Relaxed structures from a DFT study of an adlayer of atomic F on Al/Co-terminated CoAl(110)

They can include metastable forms and reference structures, such as a clean host or a free molecule. Learned potentials proposed many of the starting structures, and made any amorphous part.

A slab (Al32Co32F16), relaxed in rev-vdW-DF2 with the first 32 atoms held:
80
Lattice="9.8332 0 0 -3.2777 9.2708 0 0 0 22.5" pbc="T T F"
Al 0 0 6
Co 2.458 0 6
Al 4.917 0 6
Co 7.375 0 6
Co -0.819 2.318 6
Al 1.639 2.318 6
Co 4.097 2.318 6
Al 6.555 2.318 6
Al -1.639 4.635 6
Co 0.819 4.635 6
Al 3.278 4.635 6
Co 5.736 4.635 6
Co -2.458 6.953 6
Al 0 6.953 6
Co 2.458 6.953 6
Al 4.917 6.953 6
Co 0.819 1.159 8.007
Al 3.278 1.159 8.007
Co 5.736 1.159 8.007
Al 8.194 1.159 8.007
Al 0 3.477 8.007
Co 2.458 3.477 8.007
Al 4.917 3.477 8.007
Co 7.375 3.477 8.007
Co -0.819 5.794 8.007
Al 1.639 5.794 8.007
Co 4.097 5.794 8.007
Al 6.555 5.794 8.007
Al -1.639 8.112 8.007
Co 0.819 8.112 8.007
Al 3.278 8.112 8.007
Co 5.736 8.112 8.007
Al 4.852 0.022 9.919
Al 1.681 2.35 9.947
Co 2.397 6.914 9.89
Al -0.039 6.98 9.931
Al 6.566 2.286 9.993
Al -1.632 4.63 10.022
Co 0.809 4.642 10.044
Al 3.34 4.694 10.034
Al 4.908 6.962 10.036
Co 2.403 0.014 10.15
Al 9.808 0.018 10.091
Co -0.796 2.304 10.063
Co 4.13 2.369 10.074
Co 5.776 4.62 10.071
Co 7.337 6.962 10.083
Co 4.089 9.245 10.071
Co 5.839 0.819 11.781
Co 2.312 3.699 11.842
Co -0.703 5.862 11.819
Co 0.951 8.071 11.815
Co 0.967 1.451 11.897
Co 7.548 3.293 11.864
Co 1.681 5.88 11.859
Co 3.261 7.744 11.856
Al 6.407 5.768 12.125
Al 4.942 3.279 12.236
Al -1.702 8.153 12.282
F 4.982 6.632 12.748
Al 0.161 4.02 12.905
Al 7.919 0.116 12.983
F 6.348 8.975 13.121
F 3.695 4.063 13.207
F 2.493 1.734 13.326
F 6.196 4.292 13.276
F -2.271 6.588 13.294
Al 3.64 0.445 13.441
F 7.684 1.788 13.402
F 4.953 1.836 13.477
F 0.164 2.399 13.505
F -1.075 8.664 13.944
Al 2.43 7.833 14.012
F 3.981 8.64 14.579
F 0.332 4.683 14.671
F 1.317 8.996 14.848
F 2.284 6.515 15.216
Al 1.456 5.1 15.957
F 2.575 3.9 16.111
F 0.606 5.698 17.234

A slab (Al32Co32F17), relaxed in rev-vdW-DF2 with the first 32 atoms held:
81
Lattice="9.8332 0 0 -3.2777 9.2708 0 0 0 22.5" pbc="T T F"
Al 0 0 6
Co 2.458 0 6
Al 4.917 0 6
Co 7.375 0 6
Co -0.819 2.318 6
Al 1.639 2.318 6
Co 4.097 2.318 6
Al 6.555 2.318 6
Al -1.639 4.635 6
Co 0.819 4.635 6
Al 3.278 4.635 6
Co 5.736 4.635 6
Co -2.458 6.953 6
Al 0 6.953 6
Co 2.458 6.953 6
Al 4.917 6.953 6
Co 0.819 1.159 8.007
Al 3.278 1.159 8.007
Co 5.736 1.159 8.007
Al 8.194 1.159 8.007
Al 0 3.477 8.007
Co 2.458 3.477 8.007
Al 4.917 3.477 8.007
Co 7.375 3.477 8.007
Co -0.819 5.794 8.007
Al 1.639 5.794 8.007
Co 4.097 5.794 8.007
Al 6.555 5.794 8.007
Al -1.639 8.112 8.007
Co 0.819 8.112 8.007
Al 3.278 8.112 8.007
Co 5.736 8.112 8.007
Co -0.847 9.204 9.94
Al 1.622 9.168 9.946
Co 7.371 0.023 10.02
Al 1.657 2.285 10.013
Co 4.111 2.316 10.018
Al 6.558 2.331 9.991
Co 0.784 4.566 10.011
Al -1.645 4.673 10.003
Al 0.122 6.919 10.014
Co 2.525 6.925 10.04
Co -2.343 7.034 9.965
Al 9.803 0.041 10.119
Co -0.821 2.352 10.065
Al 3.215 4.594 10.106
Co 5.67 4.589 10.087
Al 4.968 7.006 10.066
Co 5.512 1.072 11.751
Co 3.076 1.166 11.85
Co 6.588 6.043 11.779
Co 7.298 3.611 11.866
Co 4.326 5.675 11.932
Co -0.924 6.059 11.86
Co -1.803 8.237 11.891
Co 0.597 8.27 12.034
Al 7.943 1.178 12.091
Al 0.312 3.454 12.169
Al 4.866 3.269 12.484
F 1.684 2.484 12.748
F 2.671 5.347 13.029
F 8.886 2.507 13.143
Al 1.295 6.389 13.445
F 6.189 4.034 13.469
F 0.355 4.719 13.486
F 4.673 7.015 13.505
F 8.097 0.214 13.63
F -2.304 9.103 13.618
Al 4.507 0.749 13.894
F 4.286 2.519 14.212
Al -0.996 8.053 14.217
Al 3.841 8.225 14.435
F 2.495 7.107 14.747
F 0.055 6.735 14.843
F 5.947 0.278 14.94
F 3.244 0.091 15.055
F -2.207 7.563 15.537
F 4.87 8.111 15.889
F 5.852 5.594 16.322
Al 6.251 7.174 16.566
F 6.542 7.819 18.051
